Relaxed surfaces of Pt3Si4Ga2 (Imm2)

Miller indices refer to the conventional cell with roughly a = 4.1 Å, b = 12.3 Å, c = 5.8 Å. A slab's termination, or an adsorbate's site, needn't be the most stable one. Unless it was free, the lattice is the bulk crystal's, which may come from another functional.

A (101) slab (6 Ga, 9 Pt and 12 Si atoms), relaxed in RPBE with the first 9 atoms held:
27
Lattice="7.22 0 0 -3.61 6.2638 0 0 0 22.7497" pbc="T T F"
Si 4.785 0 10.513
Si 1.22 2.133 10.545
Si 4.83 4.13 10.545
Pt 2.32 0 11.323
Pt -1.155 2.02 11.419
Pt 2.455 4.244 11.419
Si 0.002 0 12.236
Ga 3.608 2.067 12.234
Ga -0.002 4.197 12.234
Si 7.188 0 7.27
Si 3.62 2.117 7.271
Si 0.01 4.147 7.271
Pt 4.717 0 7.972
Pt 1.241 2.03 7.98
Pt -2.369 4.234 7.98
Si 2.385 0 8.829
Ga 6.015 2.076 8.829
Ga 2.405 4.187 8.829
Si 2.369 0 13.919
Si -1.195 2.139 13.969
Si 2.415 4.125 13.969
Pt 7.15 0 14.685
Pt 3.638 2.017 14.817
Pt 0.028 4.247 14.817
Si 4.827 0 15.518
Ga 1.187 2.073 15.741
Ga 4.796 4.191 15.741

A (101) slab with H added as an adsorbate (6 Ga, 1 H, 9 Pt and 12 Si atoms), relaxed in RPBE with the first 18 atoms held:
28
Lattice="7.22 0 0 -3.61 6.2638 0 0 0 22.7497" pbc="T T F"
Ga 1.187 2.073 5.759
Ga 4.796 4.191 5.759
Si 4.827 0 5.982
Pt 3.638 2.017 6.683
Pt 0.028 4.247 6.683
Pt 7.15 0 6.815
Si -1.195 2.139 7.531
Si 2.415 4.125 7.531
Si 2.369 0 7.58
Si 0.002 0 9.263
Ga 3.608 2.067 9.266
Ga -0.002 4.197 9.266
Pt -1.155 2.02 10.081
Pt 2.455 4.244 10.081
Pt 2.32 0 10.177
Si 4.785 0 10.986
Si 1.22 2.133 10.954
Si 4.83 4.13 10.954
Si 2.381 0 12.695
Ga -1.183 2.062 12.699
Ga 2.427 4.203 12.699
Pt 4.711 0 13.497
Pt 1.267 2.038 13.495
Pt -2.343 4.227 13.495
Si 7.188 0 14.22
Si 3.64 2.124 14.197
Si 0.029 4.141 14.198
H 3.607 6.263 15.724

A (101) slab with H added as an adsorbate (6 Ga, 1 H, 9 Pt and 12 Si atoms), relaxed in RPBE with the first 18 atoms held:
28
Lattice="7.22 0 0 -3.61 6.2638 0 0 0 22.7497" pbc="T T F"
Si 7.188 0 6.02
Si 3.62 2.117 6.021
Si 0.01 4.147 6.021
Pt 4.717 0 6.722
Pt 1.241 2.03 6.73
Pt -2.369 4.234 6.73
Si 2.385 0 7.579
Ga 6.015 2.076 7.579
Ga 2.405 4.187 7.579
Si 4.785 0 9.263
Si 1.22 2.133 9.295
Si 4.83 4.13 9.295
Pt 2.32 0 10.073
Pt -1.155 2.02 10.169
Pt 2.455 4.244 10.169
Si 0.002 0 10.986
Ga 3.608 2.067 10.984
Ga -0.002 4.197 10.984
Si 2.387 0 12.724
Si -1.182 2.134 12.782
Si 2.428 4.13 12.782
Pt 7.171 0 13.408
Pt 3.66 2.002 13.542
Pt 0.05 4.262 13.542
Si 4.861 0 14.262
Ga 1.201 2.079 14.444
Ga -2.409 4.185 14.444
H 4.939 0 15.768

A (101) slab with CO added as an adsorbate (1 C, 6 Ga, 1 O, 9 Pt and 12 Si atoms), relaxed in RPBE with the first 18 atoms held:
29
Lattice="7.22 0 0 -3.61 6.2638 0 0 0 22.7497" pbc="T T F"
Ga 1.187 2.073 5.759
Ga 4.796 4.191 5.759
Si 4.827 0 5.982
Pt 3.638 2.017 6.683
Pt 0.028 4.247 6.683
Pt 7.15 0 6.815
Si -1.195 2.139 7.531
Si 2.415 4.125 7.531
Si 2.369 0 7.58
Si 0.002 0 9.263
Ga 3.608 2.067 9.266
Ga -0.002 4.197 9.266
Pt -1.155 2.02 10.081
Pt 2.455 4.244 10.081
Pt 2.32 0 10.177
Si 4.785 0 10.986
Si 1.22 2.133 10.954
Si 4.83 4.13 10.954
Si 2.428 0 12.678
Ga -1.197 2.107 12.677
Ga 2.413 4.156 12.677
Pt 4.743 0 13.523
Pt 1.263 2.013 13.529
Pt -2.347 4.25 13.528
Si 7.185 0 14.174
Si 3.643 2.123 14.189
Si 0.033 4.14 14.189
C 3.598 6.257 16.026
O 3.61 6.251 17.185

A (101) slab with CO added as an adsorbate (1 C, 6 Ga, 1 O, 9 Pt and 12 Si atoms), relaxed in RPBE with the first 18 atoms held:
29
Lattice="7.22 0 0 -3.61 6.2638 0 0 0 22.7497" pbc="T T F"
Si 7.188 0 6.02
Si 3.62 2.117 6.021
Si 0.01 4.147 6.021
Pt 4.717 0 6.722
Pt 1.241 2.03 6.73
Pt -2.369 4.234 6.73
Si 2.385 0 7.579
Ga 6.015 2.076 7.579
Ga 2.405 4.187 7.579
Si 4.785 0 9.263
Si 1.22 2.133 9.295
Si 4.83 4.13 9.295
Pt 2.32 0 10.073
Pt -1.155 2.02 10.169
Pt 2.455 4.244 10.169
Si 0.002 0 10.986
Ga 3.608 2.067 10.984
Ga -0.002 4.197 10.984
Si 2.342 0 12.697
Si -1.179 2.168 12.745
Si 2.431 4.095 12.745
Pt 7.128 0 13.433
Pt 3.652 1.999 13.568
Pt 0.042 4.264 13.569
Si 4.828 0 14.233
Ga 1.196 2.077 14.4
Ga 4.806 4.186 14.401
C 4.974 0.003 16.075
O 5.03 0.002 17.236

A (101) slab with CO added as an adsorbate (1 C, 6 Ga, 1 O, 9 Pt and 12 Si atoms), relaxed in RPBE with the first 18 atoms held:
29
Lattice="7.22 0 0 -3.61 6.2638 0 0 0 22.7497" pbc="T T F"
Ga 1.187 2.073 5.759
Ga 4.796 4.191 5.759
Si 4.827 0 5.982
Pt 3.638 2.017 6.683
Pt 0.028 4.247 6.683
Pt 7.15 0 6.815
Si -1.195 2.139 7.531
Si 2.415 4.125 7.531
Si 2.369 0 7.58
Si 0.002 0 9.263
Ga 3.608 2.067 9.266
Ga -0.002 4.197 9.266
Pt -1.155 2.02 10.081
Pt 2.455 4.244 10.081
Pt 2.32 0 10.177
Si 4.785 0 10.986
Si 1.22 2.133 10.954
Si 4.83 4.13 10.954
Ga -1.257 2.198 12.641
Ga 2.476 4.225 12.681
Si -1.25 6.263 12.693
Pt 4.717 0.031 13.51
Pt 1.239 2.068 13.504
Pt -2.357 4.275 13.741
Si 7.098 0.161 14.226
Si 3.607 2.108 14.195
Si 0.073 4.159 14.187
C -3.016 5.309 15.589
O -2.863 5.004 16.719
